Relaxed point defects in Ba6ZrS8 (Fm-3m)

Each is one defect in a periodic cell, named by the atoms that it adds and removes. Nearby atoms may have rearranged, and its site needn't be the most stable one. Unless it was free, the lattice is the bulk crystal's, which may come from another functional.

Zr in place of one S atom (Ba24S31Zr5, charge +4), relaxed in r2SCAN+rVV10:
60
Lattice="0 12.5183 0 -12.5183 0 0 0 0 12.5183" pbc="T T T"
Ba -3.121 3.201 0.016
S -6.15 3.66 0.015
Zr -6.192 6.328 0.019
S -8.86 6.363 0.014
Ba -3.217 9.3 0.026
Ba -9.315 9.393 0.013
S -0.024 9.748 0.012
S -2.76 12.492 0.013
S -9.474 0.149 0.108
S -12.365 3.077 0.117
S -3.609 6.263 0.061
S -6.253 8.91 0.06
Zr -11.146 1.386 1.235
S -12.46 0.061 2.696
S -6.317 6.2 2.666
Ba -6.189 3.107 3.112
Ba -9.413 6.327 3.11
S -9.388 9.339 3.15
S -3.176 3.132 3.153
Ba -3.194 6.308 3.205
Ba -6.209 9.323 3.202
Ba -0.004 9.336 3.215
S -3.092 9.425 3.153
Ba -3.182 12.514 3.215
Ba -0.244 3.385 3.42
Ba -9.134 12.276 3.411
S -6.209 0.005 3.655
S -12.513 6.308 3.658
S -6.293 2.662 6.211
S -9.857 6.225 6.21
S -8.883 0.025 6.338
Zr -6.206 0.013 6.327
S -3.616 0.039 6.279
Ba -9.38 3.139 6.333
Ba -3.176 3.183 6.331
S -12.494 3.638 6.345
Zr -12.506 6.315 6.329
S -2.579 6.273 6.3
S -12.479 8.903 6.278
Ba -9.337 9.342 6.329
Ba -3.124 9.392 6.306
S -6.243 9.939 6.299
S -6.255 0.051 8.907
S -12.467 6.263 8.909
Ba -3.195 0.009 9.334
S -9.361 3.158 9.33
Ba -6.181 3.192 9.334
Ba -9.326 6.336 9.333
Ba -12.51 9.322 9.331
Ba -9.328 0.021 9.374
S -3.069 3.131 9.446
Ba -12.497 3.192 9.381
Ba -3.103 6.286 9.422
S -9.389 9.448 9.444
Ba -6.233 9.414 9.423
S -3.098 9.419 9.435
S -6.228 6.288 9.946
S -0.012 12.506 9.916
Ba -9.062 3.451 12.254
Zr -0.406 12.102 12.256

Zr in place of one S atom (Ba24S31Zr5, charge +6), loosely relaxed in r2SCAN+rVV10:
60
Lattice="0 12.5183 0 -12.5183 0 0 0 0 12.5183" pbc="T T T"
S -6.212 2.921 0.025
Zr -6.289 5.631 0.01
S -3.848 6.24 0.004
Ba -9.525 9.164 0.021
Ba -3.266 9.294 0.013
S -6.497 10.624 0.188
S -6.308 6.24 2.432
S -0.013 12.469 2.414
S -9.385 3.033 3.062
S -3.163 3.091 3.074
S -9.429 9.377 3.083
S -3.215 9.393 3.095
Ba -0.022 3.123 3.182
Ba -9.459 6.211 3.174
Ba -3.136 6.245 3.181
Ba -6.317 9.338 3.211
Ba -0.069 9.309 3.162
Ba -6.269 3.205 3.293
Ba -9.492 12.467 3.271
Ba -3.063 12.504 3.254
S -6.28 0.034 3.351
S -0.033 6.219 3.616
Zr -6.284 12.5 5.811
Ba -9.449 3.136 6.248
Ba -3.115 3.155 6.241
S -8.838 12.496 6.245
S -3.774 12.501 6.211
S -6.291 2.48 6.282
S -0.022 3.592 6.253
S -9.908 6.231 6.252
S -2.661 6.235 6.26
Zr -0.033 6.238 6.254
S -0.04 8.863 6.255
Ba -9.446 9.323 6.271
Ba -3.169 9.321 6.261
S -6.309 10 6.325
S -0.014 6.234 8.895
Ba -2.962 0.019 9.137
Ba -6.238 3.277 9.226
Ba -9.399 12.506 9.221
Ba -12.513 3.15 9.322
Ba -9.428 6.242 9.332
Ba -3.121 6.275 9.338
S -9.35 3.063 9.434
S -3.138 3.116 9.414
Ba -0.039 9.321 9.351
Ba -6.284 9.449 9.443
S -3.191 9.438 9.432
S -9.388 9.422 9.472
S -6.109 0.191 9.903
S -12.446 12.48 10.048
S -6.291 6.306 10.105
Zr -5.67 0.31 12.224
S -3.187 0.084 12.44
S -12.505 2.401 12.502
Ba -9.534 3.19 12.509
Ba -2.902 3.342 12.508
S -8.795 6.143 12.515
S -0.138 9.965 12.505
Zr -0.553 12.45 12.483

Zr in place of one S atom (Ba24S31Zr5, charge -2), loosely relaxed in r2SCAN+rVV10:
60
Lattice="0 12.5183 0 -12.5183 0 0 0 0 12.5183" pbc="T T T"
S -0.017 2.548 0.013
Ba -9.386 2.956 0.029
Zr -6.255 5.581 0.034
S -8.841 6.153 0
S -3.744 6.264 0.018
Ba -3.273 9.455 0.008
Zr -0.605 12.504 0.015
S -3.177 0.059 0.112
S -6.219 3.03 0.126
Ba -3.13 3.136 0.066
Zr -5.911 0.325 0.489
S -6.287 6.255 2.568
S -0.024 12.496 2.584
Ba -9.396 0.028 3.046
Ba -6.245 9.448 2.975
S -9.427 3.137 3.148
Ba -0.025 3.112 3.132
Ba -9.38 6.243 3.11
Ba -3.168 6.268 3.128
S -9.4 9.387 3.067
S -3.138 9.382 3.122
Ba -0.028 9.411 3.108
S -6.232 0.049 3.152
Ba -3.125 0.049 3.193
Ba -6.252 3.149 3.194
S -3.109 3.183 3.213
S -0.012 6.263 3.645
S -6.282 9.88 6.122
Zr -6.259 0.025 6.166
Ba -9.394 9.377 6.202
Ba -3.142 9.422 6.237
S -8.929 12.515 6.161
S -3.632 0.016 6.28
S -6.269 2.629 6.292
Ba -9.379 3.147 6.255
Ba -3.15 3.137 6.298
S -0.004 3.634 6.287
S -9.889 6.269 6.267
S -2.645 6.281 6.287
Zr -0.025 6.256 6.272
S -0.006 8.904 6.263
S -6.319 12.411 8.749
S -0.015 6.251 8.915
Ba -6.285 9.35 9.323
Ba -9.397 12.489 9.318
Ba -3.245 0.005 9.42
S -9.425 3.07 9.393
S -3.147 3.119 9.414
Ba -0.038 3.103 9.444
Ba -9.387 6.195 9.413
Ba -3.168 6.225 9.446
S -9.417 9.355 9.365
S -3.18 9.362 9.385
Ba -0.054 9.388 9.405
Ba -6.269 2.967 9.471
S -6.289 6.144 9.974
S -0.079 12.49 9.956
S -6.331 10.351 12.39
Ba -9.355 9.45 12.479
S -0.056 9.94 12.512

Zr in place of one S atom (Ba24S31Zr5, charge -4), relaxed in r2SCAN+rVV10:
60
Lattice="0 12.5183 0 -12.5183 0 0 0 0 12.5183" pbc="T T T"
Ba -3.093 3.053 0
S -8.888 6.247 0.002
S -3.565 6.263 0.002
S -6.181 8.841 0.006
Ba -9.355 9.396 0
Ba -3.092 9.461 0
Zr -8.84 12.512 0.004
S -3.5 12.514 0.003
S -12.488 0.001 2.649
S -6.264 6.251 2.65
Ba -6.29 3.022 3.02
Ba -6.288 9.478 3.04
Ba -9.36 0 3.118
Ba -3.095 0 3.057
Ba -12.475 3.083 3.08
S -3.119 3.139 3.139
Ba -9.39 6.256 3.103
Ba -3.144 6.258 3.111
Ba -12.471 9.437 3.081
S -3.113 9.377 3.141
S -9.384 3.179 3.179
S -9.384 9.332 3.187
S -0.014 6.259 3.623
S -6.179 12.512 3.678
S -6.261 2.656 6.247
Zr -6.255 0.001 6.252
Ba -9.389 3.103 6.256
Ba -3.143 3.105 6.256
S -0.014 3.631 6.256
S -9.906 6.258 6.26
S -2.662 6.256 6.262
Zr -0.004 6.263 6.255
S -0.011 8.896 6.259
Ba -9.386 9.411 6.261
Ba -3.142 9.408 6.261
S -6.262 9.866 6.267
S -8.88 12.515 6.27
S -3.56 12.516 6.255
S -6.166 0.01 8.824
S -0.015 6.261 8.886
S -9.392 3.182 9.334
S -9.384 9.339 9.338
Ba -9.347 0.002 9.42
Ba -12.483 3.086 9.431
S -3.124 3.142 9.376
Ba -9.392 6.262 9.417
Ba -3.145 6.262 9.412
Ba -12.476 9.438 9.434
S -3.119 9.378 9.379
Ba -3.095 0 9.464
Ba -6.291 3.038 9.48
Ba -6.29 9.499 9.496
S -12.474 0.006 9.875
S -6.262 6.271 9.865
Zr -11.905 0.004 12.516
S -12.472 2.645 12.511
Ba -9.344 3.1 12.516
S -6.169 3.692 12.509
Zr -6.254 6.265 12.517
S -12.485 9.868 12.516

Zr in place of one S atom (Ba24S31Zr5, charge +3, atomic moments summing to 0.7 μB), loosely relaxed in r2SCAN+rVV10:
60
Lattice="0 12.5183 0 -12.5183 0 0 0 0 12.5183" pbc="T T T"
S -6.198 3.174 0.036
Ba -9.445 9.26 0
Ba -3.214 9.35 0.021
Zr -5.847 0.044 0.075
S -3.161 0.059 0.067
S -6.336 10.121 0.136
S -6.28 6.244 2.475
S -12.505 12.509 2.476
Ba -9.408 12.492 3.041
S -9.388 3.093 3.089
S -3.141 3.119 3.12
Ba -0.004 3.137 3.133
Ba -9.447 6.231 3.122
Ba -3.107 6.251 3.143
S -9.396 9.374 3.091
S -3.158 9.386 3.139
Ba -0.017 9.368 3.136
S -6.194 0.034 3.153
Ba -6.26 3.222 3.22
Ba -6.274 9.298 3.161
Ba -3.026 12.515 3.24
S -0.016 6.255 3.622
Zr -6.259 12.507 5.678
S -8.818 12.504 6.131
S -6.283 2.476 6.243
Ba -9.451 3.125 6.226
S -9.885 6.246 6.242
Ba -9.431 9.358 6.235
Ba -3.112 3.144 6.252
S -0.021 3.623 6.252
S -2.651 6.255 6.254
Zr -0.022 6.26 6.258
S -0.022 8.89 6.257
Ba -3.142 9.366 6.278
S -6.287 10.031 6.274
S -3.775 12.517 6.263
S -0.024 6.258 8.885
Ba -9.457 0 9.249
Ba -6.279 3.153 9.304
Ba -3.228 0.02 9.356
S -9.401 3.091 9.372
S -3.164 3.137 9.387
Ba -0.024 3.136 9.366
Ba -9.432 6.237 9.355
Ba -3.144 6.277 9.363
S -9.412 9.409 9.409
S -3.202 9.411 9.411
Ba -0.059 9.38 9.379
Ba -6.294 9.483 9.484
S -6.287 6.272 10.024
S -0.088 12.509 9.963
S -6.359 0.132 10.157
S -12.507 2.482 12.506
Ba -9.409 3.044 12.489
Ba -3.031 3.232 12.515
Zr -6.259 5.689 12.505
S -8.815 6.142 12.503
S -3.77 6.262 12.513
S -0.072 9.969 12.508
Zr -0.607 12.504 12.505

Zr in place of one S atom (Ba24S31Zr5, charge +1, atomic moments summing to 1.4 μB), loosely relaxed in r2SCAN+rVV10:
60
Lattice="0 12.5183 0 -12.5183 0 0 0 0 12.5183" pbc="T T T"
Ba -3.066 3.183 0.016
S -3.75 6.247 -0.001
Ba -9.408 9.326 0.001
Ba -3.24 9.369 0.025
S -3.14 0.045 0.058
S -6.332 10.156 0.123
Zr -5.852 0.17 0.193
S -6.281 6.21 2.508
S -0.018 12.502 2.534
Ba -9.424 12.505 2.995
S -9.413 3.103 3.096
Ba -6.264 3.126 3.129
S -3.13 3.141 3.143
Ba -0.018 3.119 3.117
Ba -9.411 6.225 3.125
Ba -3.133 6.253 3.134
Ba -6.268 9.315 3.124
S -9.404 9.367 3.099
S -3.153 9.377 3.138
Ba -0.027 9.387 3.124
S -6.206 12.514 3.131
Ba -3.064 0.013 3.191
S -0.011 6.257 3.628
Zr -6.262 12.504 5.662
S -8.846 12.505 6.124
S -3.755 0 6.249
S -6.284 2.506 6.212
Ba -9.414 3.127 6.219
S -9.896 6.252 6.248
Ba -9.412 9.369 6.238
Ba -3.136 3.133 6.254
S -0.015 3.628 6.255
S -2.655 6.263 6.263
Zr -0.029 6.259 6.258
S -0.015 8.894 6.258
Ba -3.148 9.393 6.266
S -6.291 10 6.269
S -0.018 6.259 8.891
Ba -9.407 0.002 9.312
Ba -6.269 3.122 9.311
Ba -3.246 0.024 9.377
S -9.405 3.101 9.363
S -3.155 3.137 9.38
Ba -0.029 3.124 9.384
Ba -9.412 6.241 9.366
Ba -3.149 6.265 9.392
S -9.41 9.399 9.397
S -3.19 9.401 9.402
Ba -0.048 9.394 9.392
Ba -6.291 9.498 9.494
S -0.079 12.514 9.941
S -6.289 6.265 10
S -6.344 0.124 10.177
S -0.011 2.53 12.5
Ba -9.418 2.996 12.5
S -6.203 3.151 12.514
Zr -6.26 5.674 12.507
S -8.84 6.136 12.504
S -0.076 9.943 12.512
Zr -0.543 12.5 12.5

Zr in place of one S atom (Ba24S31Zr5, charge +5, atomic moments summing to 0.5 μB), loosely relaxed in r2SCAN+rVV10:
60
Lattice="0 12.5183 0 -12.5183 0 0 0 0 12.5183" pbc="T T T"
S -3.201 0.072 0.049
S -6.164 3.124 0.04
Ba -2.954 3.305 0.001
Ba -3.186 9.294 0.017
S -6.352 10.246 0.161
S -12.503 12.496 2.432
S -6.29 6.259 2.45
S -9.372 3.058 3.066
S -3.136 3.11 3.106
Ba -9.447 6.214 3.142
S -9.393 9.379 3.068
S -3.163 9.404 3.116
Ba -9.424 12.482 3.114
S -6.195 0.041 3.194
Ba -12.514 3.146 3.157
Ba -3.116 6.257 3.166
Ba -6.27 9.303 3.207
Ba -0.024 9.339 3.154
Ba -2.993 0.001 3.295
Ba -6.248 3.242 3.261
S -0.02 6.245 3.617
Zr -6.277 12.512 5.707
S -8.823 12.5 6.14
Ba -9.449 3.139 6.221
S -9.903 6.239 6.243
Ba -9.435 9.331 6.239
S -6.294 2.464 6.269
Ba -3.117 3.161 6.257
S -0.023 3.613 6.252
S -2.659 6.251 6.254
Zr -0.029 6.254 6.254
S -0.027 8.887 6.255
Ba -3.151 9.343 6.268
S -6.299 10.04 6.301
S -3.799 12.514 6.253
S -0.031 6.254 8.89
Ba -9.497 12.512 9.17
Ba -3.168 0.022 9.274
Ba -6.27 3.218 9.285
Ba -0.023 3.158 9.342
Ba -9.438 6.236 9.337
Ba -3.152 6.273 9.34
S -9.392 3.068 9.386
S -3.162 3.123 9.408
S -9.41 9.428 9.432
S -3.208 9.427 9.424
Ba -0.059 9.353 9.356
Ba -6.301 9.455 9.453
S -0.079 12.508 10.01
S -6.347 0.168 10.144
S -6.297 6.298 10.056
Zr -5.86 0.08 12.492
S -12.475 2.421 12.5
Ba -9.409 3.087 12.488
Zr -6.266 5.672 12.513
S -8.81 6.111 12.504
S -3.798 6.253 12.513
Ba -9.463 9.164 12.513
S -0.065 10.014 12.505
Zr -0.592 12.495 12.498

Zr in place of one S atom (Ba24S31Zr5, charge -1, atomic moments summing to 0.4 μB), loosely relaxed in r2SCAN+rVV10:
60
Lattice="0 12.5183 0 -12.5183 0 0 0 0 12.5183" pbc="T T T"
S 0 2.526 0.017
Ba -9.383 2.991 0.021
Ba -3.103 3.169 0.049
Zr -6.249 5.58 0.031
S -3.753 6.275 0.015
Ba -3.289 9.447 0.006
S -0.082 9.943 -0.001
Zr -0.647 12.514 0.028
S -3.193 0.083 0.117
S -6.202 3.029 0.126
Zr -5.834 0.31 0.472
S -6.285 6.26 2.553
S -12.515 12.506 2.562
Ba -6.252 9.438 2.994
Ba -9.37 0.017 3.057
S -6.209 0.057 3.136
S -9.416 3.122 3.138
Ba -0.02 3.122 3.139
Ba -9.378 6.235 3.128
Ba -3.158 6.27 3.131
S -9.401 9.388 3.056
S -3.145 9.388 3.121
Ba -0.033 9.408 3.112
Ba -3.102 0.048 3.215
Ba -6.247 3.159 3.205
S -3.108 3.179 3.202
S -0.004 6.266 3.644
S -6.281 9.892 6.133
S -8.924 12.514 6.147
Zr -6.242 0.022 6.22
Ba -9.399 9.36 6.201
Ba -3.135 9.418 6.241
S -3.639 0.017 6.294
S -6.267 2.615 6.295
Ba -3.142 3.147 6.294
Ba -9.374 3.157 6.255
S -12.514 3.635 6.286
S -9.891 6.266 6.263
S -2.643 6.284 6.282
Zr -0.03 6.256 6.273
S -0.003 8.903 6.263
S -6.334 12.417 8.776
S -0.011 6.252 8.911
Ba -6.298 9.348 9.317
Ba -9.431 12.479 9.261
Ba -3.243 0.012 9.424
S -9.418 3.053 9.4
S -3.141 3.127 9.409
Ba -0.036 3.103 9.434
Ba -9.384 6.184 9.386
Ba -3.169 6.233 9.432
S -9.428 9.351 9.372
S -3.198 9.372 9.392
Ba -0.07 9.387 9.401
Ba -6.262 2.98 9.465
S -6.291 6.153 9.982
S -0.082 12.492 9.97
S -6.392 10.398 12.411
S -8.85 6.138 12.516
Ba -9.401 9.331 12.476

Zr in place of one S atom (Ba24S31Zr5, charge -3, atomic moments summing to 0.8 μB), loosely relaxed in r2SCAN+rVV10:
60
Lattice="0 12.5183 0 -12.5183 0 0 0 0 12.5183" pbc="T T T"
S -3.51 0 0
S -12.472 2.654 0
Ba -3.096 3.05 -0.001
Ba -9.386 3.161 -0.001
S -8.866 6.256 0.001
Zr -6.231 6.265 -0.001
S -3.581 6.264 -0.001
S -6.21 8.846 -0.001
Ba -9.389 9.353 0.001
Ba -3.095 9.467 0.002
S -12.482 9.863 0.002
Zr -11.835 12.515 0.002
Zr -9.044 12.509 0.011
S -6.246 6.257 2.647
S -12.485 12.516 2.651
Ba -6.275 3.052 3.049
Ba -12.479 3.09 3.089
S -3.115 3.141 3.141
Ba -9.382 6.257 3.115
Ba -3.124 6.259 3.116
Ba -12.48 9.428 3.09
S -3.114 9.375 3.143
Ba -6.274 9.464 3.055
Ba -3.099 12.516 3.051
S -9.373 3.178 3.178
S -9.375 9.334 3.185
Ba -9.394 12.516 3.165
S -0.001 6.26 3.631
S -6.209 0 3.672
S -8.858 -0.001 6.262
Zr -6.232 0 6.253
S -3.578 0.001 6.253
S -6.242 2.65 6.252
Ba -9.381 3.118 6.257
Ba -3.122 3.114 6.258
S -0.002 3.626 6.259
Zr -12.51 6.257 6.26
S -9.893 6.26 6.258
S -2.642 6.258 6.26
S 0.001 8.888 6.258
Ba -9.378 9.4 6.261
Ba -3.122 9.404 6.259
S -6.244 9.869 6.261
S -6.204 0.004 8.833
S -0.004 6.259 8.89
S -9.376 3.181 9.335
S -9.373 9.34 9.339
Ba -9.393 0 9.358
Ba -12.483 3.09 9.428
S -3.119 3.143 9.375
Ba -9.384 6.26 9.404
Ba -3.124 6.26 9.403
Ba -12.478 9.429 9.429
S -3.115 9.377 9.377
Ba -3.1 0 9.467
Ba -6.276 3.057 9.461
Ba -6.274 9.469 9.466
S -12.476 0.001 9.865
S -6.244 6.266 9.869
S -6.204 3.684 12.514

Zr in place of one Ba atom (Ba23S32Zr5, charge +2), relaxed in r2SCAN+rVV10:
60
Lattice="0 12.5183 0 -12.5183 0 0 0 0 12.5183" pbc="T T T"
Ba -9.405 3.195 0.011
Ba -3.114 3.197 0.008
S -6.259 3.628 0.035
S -6.259 8.905 -0.001
Ba -9.364 9.439 0
Zr -12.517 0.082 0.087
S -9.924 0.082 0.076
S -2.592 0.082 0.079
S 0.001 10.034 0.086
S -0.002 2.866 0.422
S -6.26 6.221 2.623
S -0.003 0.435 2.848
S -9.862 3.131 3.128
Ba -6.262 3.13 3.128
S -2.652 3.132 3.127
Zr -12.516 3.155 3.133
Ba -9.405 6.249 3.055
Ba -3.115 6.252 3.052
S -9.424 9.388 3.125
Ba -6.26 9.391 3.125
S -3.094 9.389 3.127
Ba 0.001 9.393 3.119
Ba -9.412 0.011 3.192
Ba -3.108 0.01 3.195
S -0.002 5.814 3.37
S -6.259 0.041 3.626
S -0.003 3.391 5.798
S -6.259 2.63 6.216
Ba -9.414 3.058 6.248
Ba -3.106 3.055 6.249
Zr -12.517 6.18 6.182
S -9.929 6.175 6.169
S -2.587 6.173 6.17
S -0.001 8.739 6.159
Ba -9.362 9.34 6.249
S -6.262 9.87 6.248
Ba -3.158 9.342 6.255
S -8.886 12.473 6.297
Zr -6.259 12.494 6.278
S -3.635 12.475 6.295
S 0 6.164 8.732
S -6.262 0.006 8.899
Ba -9.36 6.255 9.333
Ba -3.157 6.26 9.337
Ba -9.365 0.005 9.433
S -9.425 3.132 9.386
Ba -6.26 3.126 9.385
S -3.094 3.129 9.385
Ba 0.001 3.136 9.446
S -9.419 9.387 9.384
Ba -6.253 9.392 9.383
S -3.099 9.388 9.383
Ba -0.005 9.394 9.389
Ba -3.155 12.517 9.431
S -6.259 6.253 9.867
S -0.001 0.093 10.032
S -8.882 6.302 12.467
Zr -6.257 6.282 12.488
S -3.632 6.3 12.468
Ba -3.152 9.434 12.513

Zr in place of one Ba atom (Ba23S32Zr5, charge +1, atomic moments summing to 0.6 μB), relaxed in r2SCAN+rVV10:
60
Lattice="0 12.5183 0 -12.5183 0 0 0 0 12.5183" pbc="T T T"
Ba -9.405 3.195 0.023
Ba -3.102 3.201 0.027
S -6.256 3.636 0.018
Ba -9.37 9.435 0.004
Ba -3.147 9.434 0.008
S -9.907 0.069 0.069
S -2.611 0.071 0.065
Zr 0 0.087 0.087
S 0.001 10.011 0.074
S -12.512 2.812 0.35
S -6.255 6.243 2.614
S -0.006 0.371 2.79
Ba -3.097 6.235 3.047
S -9.736 3.137 3.125
Ba -6.26 3.133 3.133
S -2.781 3.125 3.138
Zr 0 3.138 3.134
Ba -9.409 6.238 3.055
S -9.418 9.393 3.124
Ba -6.257 9.392 3.123
S -3.1 9.387 3.125
Ba -0.002 9.374 3.122
Ba -9.427 0.027 3.201
Ba -3.105 0.019 3.194
S -12.512 5.9 3.443
S -6.265 0.023 3.632
S -0.007 3.459 5.862
S -6.265 2.624 6.238
Ba -9.43 3.051 6.235
Ba -3.102 3.056 6.243
S -9.907 6.183 6.18
S -2.611 6.186 6.177
Zr 0.001 6.172 6.161
S -0.002 8.77 6.17
Ba -9.372 9.34 6.245
Ba -3.148 9.342 6.238
S -6.26 9.863 6.254
S -8.89 12.464 6.305
Zr -6.262 12.501 6.272
S -3.638 12.466 6.303
S 0.001 6.175 8.755
S -6.26 12.515 8.907
Ba -9.368 6.249 9.333
Ba -3.149 6.246 9.334
Ba -9.375 0.008 9.429
Ba -3.145 0.014 9.428
S -9.419 3.13 9.385
Ba -6.258 3.128 9.385
S -3.1 3.129 9.391
Ba -12.515 9.388 9.381
S -9.415 9.386 9.384
Ba -6.262 9.39 9.382
S -3.103 9.389 9.381
Ba -0.002 3.14 9.464
S -6.259 6.261 9.858
S -0.001 0.081 10.005
S -8.88 6.307 12.461
Zr -6.255 6.279 12.493
S -3.628 6.31 12.457
S -6.259 8.915 12.508
